Relaxed structures from a DFT study of these cases:
- an In vacancy with added 2 H near the interface of amorphous Al2O3 on amorphous In3GaZn2O8
- an In vacancy near the interface of amorphous Al2O3 on amorphous In3GaZn2O8

They can include metastable forms and reference structures, such as a clean host or a free molecule. Learned potentials proposed many of the starting structures, and made any amorphous part.

A periodic cell (Al52Ga10H2In29O158Zn20, net moment 1 μB), relaxed in r2SCAN:
271
Lattice="11 0 0 0 11 0 0 0 26.1985" pbc="T T T"
O 0.329 10.069 0.21
O 7.535 9.471 0.25
In 8.242 3.513 0.389
In 2.546 3.75 0.648
O 5.543 7.152 0.624
Zn 6.932 0.233 0.829
Zn 3.584 0.348 0.778
O 9.211 5.184 1.012
Ga 5.727 5.262 1.058
In 3.469 7.457 1.111
In 9.393 9.118 1.088
O 5.963 3.188 1.16
O 1.317 7.732 1.164
O 3.848 5.218 1.423
In 0.079 6.03 1.417
Zn 0.045 2.419 1.629
O 9.175 2.244 1.713
O 3.268 9.682 1.743
O 3.286 2.042 1.916
Zn 1.333 9.727 1.959
O 1.03 3.981 2.273
O 5.844 0.116 2.443
O 9.439 7.493 2.405
O 0.86 0.795 2.575
O 8.841 10.536 2.57
Zn 8.444 5.737 2.717
In 5.322 2.125 2.811
O 6.512 5.636 2.771
O 3.947 7.271 3.168
Zn 4.132 5.199 3.427
Ga 10.31 0.104 3.52
Ga 2.337 1.552 3.48
Zn 8.864 2.751 3.53
O 0.569 6.512 3.61
O 0.229 9.446 3.618
In 4.288 9.48 3.57
O 7.16 1.984 3.947
O 9.436 4.524 4.019
Ga 10.193 7.737 4.11
O 4.715 3.539 4.218
O 6.149 8.938 4.229
In 7.258 10.717 4.16
O 3.57 0.404 4.285
In 0.651 4.441 4.325
Zn 2.311 7.132 4.275
O 10.047 1.534 4.602
In 6.402 6.901 4.595
O 2.658 5.306 4.831
O 1.782 2.598 4.89
O 8.536 7.148 5.005
O 2.939 8.735 5.195
Zn 1.17 9.506 5.355
O 8.869 10.194 5.546
In 6.325 2.902 5.638
O 6.845 5.02 5.715
O 10.855 8.11 5.881
O 6.34 0.516 5.994
Zn 4.301 0.536 6.079
In 8.959 5.029 6.061
In 3.166 3.931 6.214
O 0.11 4.857 6.318
O 5.129 6.939 6.285
In 9.16 1.076 6.468
Zn 1.216 1.598 6.517
O 4.536 2.414 6.646
O 8.154 2.983 6.76
In 8.896 8.444 6.822
O 1.286 10.668 6.833
Zn 0.401 6.592 7.068
In 3.854 8.29 7.099
Zn 5.848 5.497 7.357
O 10.659 1.879 7.561
O 9.382 6.472 7.636
O 4.296 10.311 7.637
O 2.136 2.873 7.725
O 1.779 7.795 7.878
O 7.138 8.752 7.902
In 6.411 10.789 8.017
O 4.191 4.763 8.148
Ga 0.982 9.53 8.216
O 8.343 0.561 8.357
In 4.019 2.638 8.739
O 10.205 9.241 8.761
In 7.774 2.806 8.863
O 6.861 4.871 8.947
O 5.948 1.732 8.955
In 0.405 3.027 9.078
Zn 8.69 5.624 9.235
O 4.269 8.007 9.229
O 9.481 3.87 9.668
Zn 2.405 7.497 9.819
In 6.562 8.13 9.788
O 1.818 9.722 9.849
In 3.952 10.142 9.946
O 3.279 1.156 10.022
In 9.328 0.103 10.105
In 4.895 5.316 10.184
O 6.075 10.139 10.178
O 8.615 7.248 10.35
Ga 10.231 8.132 10.305
O 10.874 1.397 10.431
O 1.837 3.779 10.364
O 0.628 6.999 10.572
Zn 1.54 0.491 10.738
O 7.984 1.678 10.842
O 4.682 3.326 10.765
Zn 5.98 1.666 10.958
O 3.199 6.247 11.056
O 6.156 6.657 11.162
Ga 3.019 2.831 11.528
O 9.938 9.581 11.499
In 9.299 2.926 11.811
In 1.374 5.364 11.781
Zn 7.963 6.363 12.034
O 3.613 9.87 12.042
O 2.089 1.471 12.342
H 5.793 7.703 12.263
O 10.873 4.023 12.404
O 8.016 4.533 12.539
O 5.349 1.27 12.706
O 2.956 4.261 12.784
Zn 5.295 10.338 12.928
O 5.742 8.364 13.01
O 10.008 1.441 13.325
Ga 9.908 9.029 13.276
O 8.607 7.695 13.355
In 2.43 9.309 13.549
Ga 0.839 1.433 13.638
H 4.391 7.68 13.563
O 0.585 8.321 13.715
Zn 4.036 5.182 14.014
O 0.909 5.667 13.996
O 3.568 7.309 13.992
O 5.675 4.087 14.141
Al 10.97 4.217 14.138
Ga 5.809 2.229 14.167
Al 7.553 4.282 14.224
O 7.634 2.493 14.487
O 1.312 10.883 14.492
In 7.094 8.428 14.607
O 6.314 10.374 14.644
O 0.94 2.89 14.754
O 9.406 9.948 14.814
O 9.439 4.523 14.976
Al 0.687 7.058 14.961
In 9.077 1.119 15.196
O 7.292 5.754 15.347
O 3.021 9.296 15.619
O 10.146 7.251 15.839
O 5.203 1.598 15.856
Al 3.632 7.597 15.926
O 4.043 5.736 15.971
Al 8.969 5.927 15.981
O 5.589 7.658 15.993
Al 6.09 0.069 16.225
O 1.907 6.85 16.183
Al 1.796 10.479 16.185
Al 9.731 8.973 16.293
O 2.934 3.48 16.407
Al 5.773 5.827 16.415
Al 1.228 2.633 16.527
O 8.05 8.496 16.631
O 10.358 2.046 16.682
Al 2.377 5.152 16.688
O 7.764 0.41 16.756
O 2.009 1.082 16.844
Al 4.498 2.862 16.937
O 0.278 9.681 16.907
O 0.583 4.309 17.062
O 5.74 4.146 17.21
Al 9.771 3.549 17.427
O 5.458 9.863 17.375
O 8.866 5.123 17.542
Al 6.514 8.287 17.496
O 8.03 2.856 17.864
O 3.815 7.759 17.877
O 6.61 6.394 17.98
Al 7.246 4.418 18.136
O 2.577 10.229 18.193
Al 7.886 1.193 18.336
O 4.204 1.976 18.423
O 2.506 5.312 18.449
Al 4.08 9.409 18.369
Al 0.814 9.61 18.647
Al 2.523 1.102 18.676
O 1.405 2.552 18.775
Al 2.675 6.96 18.963
Al 1.071 4.367 19.067
O 6.456 0.585 19.189
O 10.182 3.479 19.216
O 1.294 7.997 19.165
O 9.309 0.859 19.348
O 6.786 8.555 19.25
O 10.121 9.088 19.259
O 0.772 0.19 19.549
Al 10.869 1.831 19.53
O 0.002 5.752 19.459
Al 7.18 6.818 19.695
O 7.472 4.739 19.887
Al 10.632 7.441 19.914
Al 5.048 1.543 19.957
Al 9.403 5.039 19.976
O 8.888 6.815 20.047
O 4.505 9.37 20.156
Al 6.354 10.005 20.308
Al 9.45 10.34 20.264
O 3.323 0.881 20.388
O 3.398 6.791 20.558
O 1.81 4.305 20.891
O 5.898 6.406 20.875
O 5.87 2.847 20.957
O 7.947 10.213 21.087
O 0.418 1.893 21.268
Al 6.098 4.65 21.321
Al 4.792 7.777 21.312
O 5.533 0.38 21.401
Al 0.93 0.181 21.452
Al 3.764 10.498 21.49
Al 2.905 5.495 21.64
O 0.118 7.434 21.629
O 2.055 9.824 21.556
O 9.796 4.641 21.656
O 10.389 10.395 21.736
O 6.136 8.798 21.982
Al 1.342 3.092 22.084
O 4.327 4.581 22.209
Al 6.457 1.7 22.294
Al 1.669 8.152 22.399
Al 0.077 5.759 22.54
O 3.59 8.268 22.597
O 8.126 2.272 22.687
Al 7.527 9.571 22.674
O 7.145 4.846 22.832
O 1.855 6.299 22.807
O 2.733 2.404 23
Al 8.767 4.053 22.971
O 0.614 4.039 23.333
O 3.947 10.909 23.308
O 0.977 0.41 23.44
Al 10.425 9.998 23.437
Al 4.103 3.402 23.518
O 8.95 8.896 23.486
O 7.005 0.078 23.591
O 5.55 2.389 23.69
O 9.817 5.894 23.806
Al 2.612 0.855 23.885
O 0.713 8.799 23.87
O 4.965 6.423 24.089
Al 6.513 5.752 24.242
Al 4.103 7.892 24.223
Al 8.469 1.45 24.257
Al 9.214 7.378 24.439
Al 5.376 10.791 24.364
O 9.792 0.311 24.574
O 9.299 3.354 24.596
O 7.514 7.106 24.849
O 5.346 9.085 24.826
Al 0.026 3.857 24.962
O 3.97 3.386 25.301
Al 0.491 0.611 25.367
O 2.779 8.039 25.357
O 2.312 0.628 25.564
Al 5.648 2.583 25.602
O 6.555 4.591 25.579
Al 0.984 8.405 25.635
O 7.421 1.775 25.665
O 5.152 0.758 25.838
O 10.226 7.772 25.822
Al 6.513 8.204 25.836
O 0.413 2.335 25.862
O 0.985 4.954 25.968

A periodic cell (Al52Ga10H2In29O158Zn20, net moment 1 μB), relaxed in r2SCAN:
271
Lattice="11 0 0 0 11 0 0 0 26.1985" pbc="T T T"
O 7.536 9.477 0.24
O 0.327 10.066 0.207
In 8.237 3.521 0.402
In 2.554 3.753 0.648
O 5.541 7.165 0.624
Zn 6.934 0.236 0.825
Zn 3.588 0.344 0.776
O 9.208 5.19 1.026
Ga 5.729 5.276 1.056
In 3.464 7.462 1.108
In 9.386 9.104 1.085
O 5.971 3.192 1.153
O 1.308 7.728 1.158
O 3.85 5.224 1.419
In 0.08 6.024 1.427
Zn 0.046 2.43 1.627
O 9.178 2.248 1.72
O 3.263 9.681 1.746
O 3.284 2.039 1.915
Zn 1.327 9.714 1.961
O 1.029 3.993 2.273
O 5.841 0.116 2.438
O 9.431 7.497 2.42
O 0.859 0.8 2.563
O 8.836 10.525 2.57
Zn 8.441 5.737 2.735
In 5.329 2.126 2.802
O 6.507 5.64 2.773
O 3.921 7.27 3.171
Zn 4.126 5.195 3.425
Ga 10.314 0.106 3.493
Ga 2.334 1.551 3.482
Zn 8.86 2.736 3.546
O 0.552 6.515 3.624
O 0.226 9.448 3.63
In 4.265 9.466 3.588
O 7.155 1.97 3.956
O 9.427 4.513 4.032
Ga 10.174 7.74 4.134
O 4.713 3.533 4.202
O 6.134 8.926 4.224
In 7.246 10.704 4.168
O 3.54 0.385 4.296
In 0.639 4.441 4.331
Zn 2.293 7.129 4.288
O 10.034 1.501 4.608
In 6.393 6.892 4.611
O 2.653 5.301 4.829
O 1.767 2.595 4.891
O 8.522 7.135 5.027
O 2.921 8.72 5.225
Zn 1.154 9.502 5.376
In 6.308 2.897 5.64
O 8.813 10.163 5.593
O 6.828 5.014 5.725
O 10.829 8.112 5.908
O 6.307 0.497 5.998
Zn 4.283 0.531 6.086
In 8.946 5.009 6.081
In 3.135 3.942 6.232
O 0.105 4.859 6.324
O 5.13 6.944 6.313
In 9.156 1.05 6.478
Zn 1.202 1.598 6.527
O 4.51 2.421 6.632
O 8.143 2.96 6.748
In 8.851 8.418 6.874
O 1.225 10.666 6.859
Zn 0.376 6.589 7.089
In 3.834 8.268 7.137
Zn 5.843 5.5 7.385
O 10.636 1.926 7.542
O 4.27 10.299 7.641
O 2.121 2.873 7.739
O 9.364 6.447 7.666
O 1.756 7.778 7.913
O 7.136 8.717 8.038
In 6.408 10.753 8.014
O 4.161 4.777 8.167
Ga 0.943 9.504 8.229
O 8.338 0.553 8.37
In 4.021 2.636 8.727
O 10.174 9.209 8.79
O 5.937 1.725 8.93
In 7.771 2.788 8.859
O 6.851 4.815 8.932
In 0.379 3.035 9.085
Zn 8.63 5.619 9.266
O 4.218 8.017 9.284
O 9.461 3.864 9.7
Zn 2.379 7.515 9.886
O 1.784 9.712 9.861
In 3.918 10.166 9.924
O 3.223 1.172 10.005
In 6.553 8.185 10.001
In 9.289 0.078 10.136
In 4.836 5.3 10.208
O 6.036 10.217 10.152
Ga 10.199 8.093 10.329
O 10.834 1.391 10.424
O 1.809 3.766 10.391
O 8.588 7.208 10.426
O 0.615 6.979 10.601
Zn 1.484 0.476 10.711
O 4.658 3.299 10.753
Zn 5.973 1.635 10.932
O 7.969 1.663 10.861
O 3.171 6.281 11.156
O 6.119 6.553 11.182
Ga 3.004 2.767 11.507
O 9.883 9.54 11.522
In 9.284 2.918 11.829
In 1.377 5.324 11.824
O 3.666 9.827 12.009
Zn 7.897 6.32 12.107
O 2.085 1.388 12.333
H 5.67 7.914 12.394
O 10.836 4.037 12.457
O 8.007 4.485 12.629
O 6.268 8.65 12.614
O 5.349 1.26 12.695
O 2.922 4.137 12.818
Zn 5.326 10.35 12.873
H 3.627 6.966 13.217
O 10.021 1.414 13.318
Ga 9.909 8.951 13.287
O 8.677 7.557 13.479
In 2.44 9.424 13.542
Ga 0.839 1.434 13.625
O 0.611 8.343 13.711
O 0.937 5.653 14.044
O 3.474 7.575 13.95
Ga 5.915 2.049 14.21
Al 10.971 4.219 14.189
O 5.694 3.891 14.262
Al 7.54 4.195 14.298
Zn 3.861 4.431 14.381
O 7.713 2.405 14.52
O 1.301 10.912 14.536
In 7.119 8.478 14.568
O 6.308 10.405 14.662
O 0.962 2.881 14.751
O 9.392 9.905 14.811
Al 0.738 7.087 14.958
O 9.477 4.466 15.122
In 9.157 1.058 15.218
O 7.295 5.687 15.362
O 3.056 9.344 15.642
Al 3.651 7.625 15.839
O 5.251 1.554 15.924
O 4.048 5.766 15.869
O 10.204 7.248 15.866
O 5.62 7.668 15.924
Al 8.966 5.973 15.989
O 1.933 6.893 16.207
Al 1.831 10.497 16.213
Al 6.138 0.04 16.277
O 3.026 3.523 16.265
Al 9.755 8.955 16.305
Al 5.767 5.839 16.377
Al 1.24 2.627 16.521
O 8.075 8.437 16.618
O 10.404 2.046 16.697
Al 2.373 5.191 16.673
O 7.824 0.369 16.781
O 2.08 1.115 16.841
Al 4.546 2.853 16.948
O 0.288 9.712 16.91
O 0.655 4.324 17.016
O 5.727 4.175 17.218
Al 9.774 3.593 17.339
O 5.489 9.833 17.387
Al 6.529 8.265 17.484
O 8.884 5.176 17.572
O 8.036 2.883 17.797
O 3.856 7.745 17.85
O 6.6 6.408 17.959
Al 7.253 4.449 18.115
O 2.594 10.241 18.189
Al 7.906 1.227 18.325
Al 4.087 9.395 18.348
O 4.2 2.027 18.444
O 2.546 5.304 18.429
Al 0.83 9.624 18.645
Al 2.539 1.116 18.686
O 1.429 2.575 18.744
Al 2.698 6.964 18.934
O 10.201 3.503 19.149
Al 1.094 4.379 19.057
O 1.317 8.007 19.146
O 6.459 0.619 19.158
O 6.808 8.558 19.24
O 9.318 0.889 19.346
O 10.14 9.108 19.253
O 0.034 5.769 19.436
O 0.79 0.218 19.524
Al 10.878 1.858 19.492
Al 7.192 6.824 19.686
O 7.475 4.752 19.867
Al 9.42 5.051 19.921
Al 10.648 7.453 19.895
Al 5.06 1.565 19.962
O 8.906 6.824 20.017
O 4.513 9.377 20.137
Al 6.36 10.014 20.283
Al 9.455 10.362 20.25
O 3.329 0.897 20.389
O 3.407 6.799 20.54
O 1.821 4.316 20.878
O 5.908 6.416 20.867
O 5.887 2.857 20.964
O 7.95 10.232 21.067
O 0.429 1.916 21.237
Al 6.11 4.66 21.315
Al 4.8 7.787 21.297
Al 0.939 0.204 21.435
O 5.544 0.389 21.379
O 2.059 9.836 21.537
Al 3.773 10.506 21.477
O 9.809 4.651 21.612
Al 2.914 5.509 21.628
O 0.122 7.453 21.612
O 10.396 10.419 21.719
O 6.14 8.81 21.968
Al 1.344 3.108 22.073
O 4.333 4.594 22.202
Al 6.478 1.701 22.302
Al 1.671 8.167 22.384
Al 0.073 5.773 22.508
O 3.593 8.275 22.585
O 8.142 2.299 22.686
Al 7.527 9.593 22.656
O 7.152 4.865 22.826
O 1.851 6.309 22.789
O 2.733 2.424 22.998
Al 8.791 4.104 22.963
O 0.602 4.051 23.32
O 3.953 10.924 23.291
O 0.985 0.428 23.42
Al 10.428 10.017 23.42
Al 4.11 3.416 23.512
O 8.951 8.916 23.468
O 6.995 0.095 23.567
O 5.555 2.401 23.686
O 9.782 5.901 23.755
Al 2.618 0.867 23.873
O 0.713 8.813 23.858
O 4.96 6.43 24.09
Al 6.512 5.763 24.237
Al 4.098 7.9 24.216
Al 8.511 1.51 24.261
Al 9.206 7.391 24.414
Al 5.378 10.8 24.354
O 9.804 0.33 24.564
O 9.31 3.368 24.597
O 7.51 7.122 24.837
O 5.339 9.095 24.82
Al 0.043 3.846 24.958
O 3.974 3.392 25.297
Al 0.5 0.606 25.365
O 2.773 8.04 25.351
O 2.32 0.616 25.552
Al 5.654 2.586 25.595
O 6.56 4.609 25.58
Al 0.977 8.406 25.625
O 7.432 1.787 25.657
O 5.157 0.764 25.833
O 10.221 7.769 25.801
Al 6.507 8.214 25.829
O 0.426 2.33 25.861
O 0.985 4.952 25.965

A periodic cell (Al52Ga10H2In29O158Zn20, net moment 1 μB), relaxed in r2SCAN:
271
Lattice="11 0 0 0 11 0 0 0 26.1985" pbc="T T T"
O 0.341 10.087 0.213
O 7.536 9.473 0.251
In 8.269 3.515 0.363
In 2.554 3.773 0.635
O 5.561 7.155 0.632
Zn 6.914 0.226 0.833
Zn 3.574 0.366 0.776
O 9.222 5.19 1.022
Ga 5.738 5.263 1.057
In 3.486 7.472 1.116
In 9.394 9.128 1.096
O 5.964 3.194 1.156
O 1.33 7.746 1.171
O 3.857 5.233 1.427
In 0.084 6.052 1.414
Zn 0.053 2.461 1.609
O 9.187 2.262 1.72
O 3.272 9.7 1.747
O 3.287 2.064 1.914
Zn 1.336 9.726 1.965
O 1.04 4.013 2.275
O 9.428 7.51 2.428
O 5.841 0.123 2.455
O 0.866 0.831 2.563
O 8.841 10.546 2.576
Zn 8.451 5.737 2.724
In 5.326 2.139 2.809
O 6.517 5.64 2.777
O 3.942 7.294 3.182
Zn 4.13 5.211 3.428
Ga 10.327 0.133 3.484
Ga 2.337 1.582 3.479
Zn 8.869 2.759 3.539
O 0.565 6.549 3.627
O 0.233 9.475 3.633
In 4.279 9.501 3.584
O 7.162 1.996 3.945
O 9.44 4.531 4.034
Ga 10.177 7.761 4.136
O 4.712 3.547 4.218
In 7.26 10.728 4.17
O 3.557 0.427 4.287
In 0.651 4.478 4.322
Zn 2.309 7.162 4.296
O 6.137 8.956 4.254
O 10.043 1.519 4.613
In 6.405 6.91 4.586
O 2.662 5.328 4.833
O 1.778 2.621 4.901
O 8.524 7.154 5.035
O 2.92 8.77 5.226
Zn 1.151 9.533 5.393
In 6.324 2.907 5.642
O 8.813 10.179 5.602
O 6.846 5.023 5.718
O 10.822 8.142 5.909
O 6.339 0.55 5.999
Zn 4.306 0.565 6.068
In 8.964 5.025 6.081
In 3.155 3.952 6.219
O 0.125 4.898 6.314
O 5.121 6.94 6.273
In 9.179 1.056 6.478
Zn 1.185 1.662 6.533
O 4.52 2.443 6.648
O 8.161 2.979 6.749
In 8.848 8.431 6.882
O 1.067 10.739 6.861
Zn 0.389 6.624 7.079
In 3.88 8.303 7.127
Zn 5.853 5.519 7.348
O 10.606 2.152 7.47
O 4.288 10.341 7.6
O 9.373 6.458 7.67
O 2.124 2.891 7.759
O 1.766 7.831 7.872
O 7.139 8.759 8.042
In 6.431 10.791 8.006
O 4.178 4.786 8.152
Ga 0.922 9.537 8.232
O 8.381 0.586 8.372
In 4.023 2.631 8.745
O 10.168 9.21 8.808
O 5.969 1.77 8.926
In 7.806 2.799 8.863
O 6.859 4.841 8.911
In 0.401 3.095 9.139
O 4.308 8.068 9.236
Zn 8.641 5.645 9.277
O 9.459 3.885 9.728
Zn 2.33 7.607 9.837
O 1.8 9.712 9.85
In 3.95 10.141 9.902
O 3.285 1.123 9.966
In 6.511 8.229 10.008
In 4.934 5.284 10.131
In 9.311 0.077 10.154
O 6.068 10.299 10.163
O 10.918 1.334 10.278
O 1.845 3.878 10.399
O 8.547 7.249 10.41
Ga 10.181 8.095 10.353
O 0.581 6.972 10.625
Zn 1.575 0.504 10.713
O 4.636 3.33 10.753
Zn 5.979 1.526 10.907
O 7.994 1.654 10.864
O 3.193 6.352 11.127
O 6.074 6.577 11.19
O 9.905 9.554 11.537
Ga 3.014 2.922 11.61
In 9.22 2.948 11.88
In 1.325 5.372 11.877
H 3.596 6.843 11.87
O 3.678 9.782 12.013
Zn 7.866 6.405 12.106
O 2.071 1.502 12.29
O 10.866 3.946 12.447
H 5.558 8.007 12.489
O 8.009 4.562 12.586
O 6.245 8.684 12.599
O 5.301 1.324 12.68
O 2.918 4.253 12.901
Zn 5.298 10.412 12.918
O 10.012 1.4 13.31
Ga 9.929 8.987 13.309
O 8.666 7.613 13.469
In 2.522 9.175 13.543
Ga 0.852 1.393 13.624
O 0.606 8.293 13.731
O 3.598 7.275 13.934
Zn 4.067 5.275 13.986
O 0.835 5.642 14.028
Ga 5.785 2.249 14.156
O 5.667 4.102 14.156
Al 10.956 4.159 14.184
Al 7.542 4.274 14.26
O 7.629 2.474 14.443
O 1.382 10.835 14.422
In 7.102 8.486 14.575
O 6.263 10.393 14.656
O 0.928 2.827 14.775
O 9.409 9.94 14.822
O 9.436 4.462 15.049
Al 0.695 7.045 14.99
In 9.084 1.115 15.195
O 7.307 5.723 15.378
O 3.057 9.273 15.619
Al 3.663 7.567 15.833
O 5.204 1.617 15.85
O 10.168 7.239 15.891
O 5.626 7.658 15.941
O 4.067 5.726 15.966
Al 8.979 5.925 15.999
Al 1.814 10.458 16.128
Al 6.077 0.087 16.237
O 1.928 6.832 16.19
Al 9.741 8.963 16.305
O 2.934 3.468 16.411
Al 5.788 5.826 16.416
Al 1.24 2.607 16.551
O 8.056 8.509 16.624
O 7.758 0.42 16.745
O 10.357 2.021 16.705
Al 2.392 5.141 16.679
O 2.024 1.047 16.822
Al 4.501 2.87 16.938
O 0.303 9.675 16.881
O 0.584 4.298 17.05
O 5.742 4.15 17.229
Al 9.778 3.554 17.406
O 5.47 9.861 17.373
Al 6.523 8.289 17.48
O 8.878 5.133 17.573
O 8.036 2.859 17.852
O 3.86 7.736 17.859
O 6.616 6.406 17.974
Al 7.255 4.418 18.14
O 2.6 10.213 18.202
Al 7.896 1.196 18.327
O 4.21 1.961 18.412
O 2.518 5.297 18.44
Al 4.094 9.384 18.356
Al 0.839 9.6 18.621
Al 2.534 1.075 18.658
O 1.413 2.535 18.734
Al 2.699 6.951 18.932
Al 1.079 4.357 19.054
O 1.311 7.984 19.14
O 6.467 0.589 19.187
O 10.195 3.473 19.207
O 6.803 8.562 19.24
O 10.139 9.083 19.235
O 9.316 0.849 19.339
O 0.785 0.181 19.527
Al 10.876 1.821 19.502
O 0.018 5.742 19.466
Al 7.193 6.829 19.686
Al 5.05 1.539 19.945
O 7.476 4.736 19.889
Al 10.651 7.436 19.898
Al 9.412 5.037 19.964
O 8.902 6.815 20.037
O 4.521 9.367 20.152
Al 9.461 10.328 20.249
Al 6.366 10.004 20.3
O 3.329 0.877 20.385
O 3.412 6.788 20.539
O 5.867 2.85 20.946
O 1.831 4.286 20.869
O 5.913 6.412 20.87
O 7.96 10.207 21.083
O 0.435 1.886 21.244
Al 6.104 4.657 21.31
Al 4.8 7.778 21.3
Al 0.944 0.175 21.422
O 5.542 0.378 21.4
Al 3.774 10.494 21.483
Al 2.914 5.49 21.614
O 0.132 7.44 21.616
O 2.068 9.819 21.551
O 9.784 4.648 21.661
O 10.405 10.389 21.719
O 6.145 8.796 21.983
Al 1.356 3.084 22.067
O 4.337 4.585 22.202
Al 6.445 1.71 22.276
Al 1.681 8.146 22.39
Al 0.088 5.762 22.531
O 3.602 8.258 22.594
O 8.123 2.238 22.679
Al 7.544 9.558 22.667
O 7.151 4.83 22.826
O 1.869 6.293 22.785
Al 8.752 3.996 22.941
O 2.746 2.4 22.99
O 0.63 4.037 23.311
O 3.953 10.904 23.306
O 0.978 0.407 23.434
Al 10.451 10.004 23.424
Al 4.109 3.406 23.51
O 8.972 8.9 23.481
O 7.021 0.06 23.607
O 5.556 2.386 23.686
O 9.898 5.925 23.839
Al 2.614 0.853 23.875
O 0.727 8.794 23.869
O 4.986 6.419 24.101
Al 8.425 1.377 24.244
Al 6.537 5.747 24.237
Al 4.113 7.883 24.22
Al 9.244 7.39 24.444
Al 5.378 10.782 24.365
O 9.795 0.305 24.568
O 9.295 3.387 24.579
O 7.538 7.106 24.842
O 5.352 9.079 24.826
Al 0.019 3.899 24.936
O 3.982 3.398 25.294
Al 0.487 0.632 25.363
O 2.792 8.04 25.36
O 2.311 0.655 25.558
Al 5.654 2.586 25.601
O 6.574 4.593 25.58
Al 0.996 8.418 25.637
O 7.425 1.771 25.666
O 5.153 0.758 25.837
O 0.4 2.362 25.845
O 10.235 7.79 25.843
Al 6.526 8.198 25.829
O 0.993 4.971 25.964
